Relaxed surfaces of MgHg2ZnTe4 (I-42m)

Miller indices refer to the conventional cell with roughly a = 6.4 Å, c = 12.8 Å. A slab's termination, or an adsorbate's site, needn't be the most stable one. Unless it was free, the lattice is the bulk crystal's, which may come from another functional.

A (001) slab (4 Hg, 2 Mg, 8 Te and 2 Zn atoms), relaxed in r2SCAN+rVV10:
16
Lattice="6.4221 0 0 0 6.4221 0 0 0 26.9843" pbc="T T F"
Hg 0 3.211 8.567
Te 1.786 1.283 8.748
Te 4.636 5.139 8.748
Zn 0 0 10.317
Mg 3.211 3.211 10.308
Te 4.955 1.623 11.828
Te 1.467 4.799 11.828
Hg 3.211 0 13.282
Hg 0 3.211 13.703
Te 1.744 1.588 15.157
Te 4.678 4.834 15.157
Mg 0 0 16.676
Zn 3.211 3.211 16.667
Te 4.997 1.928 18.236
Te 1.425 4.494 18.236
Hg 3.211 0 18.417

A (102) slab (10 Hg, 5 Mg, 20 Te and 5 Zn atoms), relaxed in r2SCAN+rVV10:
40
Lattice="6.4221 0 0 0 18.0376 0 0 0 23.5553" pbc="T T F"
Te 4.824 8.976 6.939
Te 4.745 17.85 7.032
Te 4.846 13.648 7.098
Te 5.011 4.467 7.159
Hg 3.587 2.194 7.835
Mg 3.579 6.702 7.837
Hg 3.597 11.299 7.822
Zn 3.559 15.729 7.904
Zn 6.314 4.447 9.43
Hg 6.152 8.979 9.398
Hg 6.206 17.996 9.41
Te 1.391 6.634 9.483
Mg 6.313 13.483 9.455
Te 1.539 15.733 9.495
Te 1.423 2.281 9.569
Te 1.506 11.21 9.644
Te 4.811 4.386 11.649
Hg 3.122 6.658 11.714
Te 4.654 13.31 11.743
Mg 3.107 2.159 11.778
Te 4.654 9.046 11.813
Zn 3.058 11.178 11.778
Hg 3.122 15.699 11.842
Te 4.811 17.97 11.906
Te 1.506 11.146 13.911
Te 1.423 2.037 13.986
Hg 6.206 4.36 14.145
Te 1.539 6.623 14.06
Mg 6.313 8.873 14.1
Te 1.391 15.723 14.072
Zn 6.314 17.91 14.125
Hg 6.152 13.378 14.157
Hg 3.587 2.125 15.72
Zn 3.559 6.627 15.651
Hg 3.597 11.057 15.733
Mg 3.579 15.654 15.718
Te 5.011 17.889 16.397
Te 4.745 4.506 16.523
Te 4.846 8.708 16.457
Te 4.824 13.38 16.616

A (110) slab (6 Hg, 3 Mg, 12 Te and 3 Zn atoms), relaxed in r2SCAN+rVV10 with the first 8 atoms held:
24
Lattice="7.7921 0 0 -2.4993 7.3805 0 0 0 25.7585" pbc="T T F"
Te 6.581 0.868 11.701
Hg 3.896 0 11.787
Hg -1.25 3.69 11.787
Te 1.435 4.559 11.873
Mg 0 0 14.057
Te 2.584 1.046 14.057
Zn 2.646 3.69 14.057
Te 5.131 4.597 14.057
Te 1.525 4.495 6.996
Te 6.696 0.786 7.165
Hg -0.866 3.445 7.866
Hg 1.752 7.095 7.866
Zn 7.736 0.04 9.444
Mg 2.593 3.728 9.439
Te 2.442 0.941 9.554
Te 5.185 4.766 9.554
Te 1.373 4.604 16.179
Te 6.533 0.903 16.37
Hg 3.792 0.066 16.456
Hg 6.447 3.767 16.456
Mg 3.007 3.432 18.043
Zn -2.15 7.13 18.039
Te 2.564 0.827 18.853
Te 5.332 4.687 18.853

A (101) slab (12 Hg, 6 Mg, 24 Te and 6 Zn atoms), relaxed in r2SCAN+rVV10:
48
Lattice="6.4221 0 0 0 14.1995 0 0 0 31.5031" pbc="T T F"
Te 5.196 10.591 7.488
Te 1.714 3.339 7.731
Zn 6.389 4.879 8.479
Te 1.871 13.233 8.938
Hg 3.337 9.693 9.057
Te 4.589 6.408 9.166
Hg 0.389 1.282 9.251
Mg 6.402 11.348 9.812
Mg 3.181 4.129 9.991
Te 4.771 2.024 10.932
Te 1.5 9.185 10.952
Hg 6.22 6.797 11.425
Hg 2.975 13.883 11.382
Te 4.758 11.823 12.108
Te 1.516 4.713 12.181
Zn 6.37 2.702 12.924
Zn 3.172 9.851 12.89
Te 1.523 0.682 13.586
Te 4.751 7.831 13.598
Hg 3.185 5.605 14.308
Hg 6.371 12.617 14.256
Te 4.833 3.39 14.955
Te 1.676 10.494 14.97
Mg 3.212 1.26 15.735
Mg 0.001 8.421 15.768
Te 1.622 6.291 16.549
Te 4.887 13.387 16.533
Hg 6.396 4.077 17.195
Hg 3.16 11.264 17.247
Te 1.54 1.85 17.905
Te 4.734 9 17.917
Zn 3.159 6.979 18.579
Zn 6.384 14.03 18.613
Te 4.727 4.968 19.322
Te 1.547 12.058 19.395
Hg 3.009 2.884 20.078
Hg 6.186 9.997 20.121
Te 4.711 0.496 20.551
Te 1.56 7.657 20.571
Mg 6.392 5.553 21.512
Mg 3.191 12.533 21.691
Te 1.378 3.274 22.337
Hg 3.6 8.399 22.252
Hg 0.126 14.188 22.446
Te 5.082 10.648 22.565
Zn 3.178 4.803 23.024
Te 4.925 6.342 23.772
Te 1.985 13.29 24.015
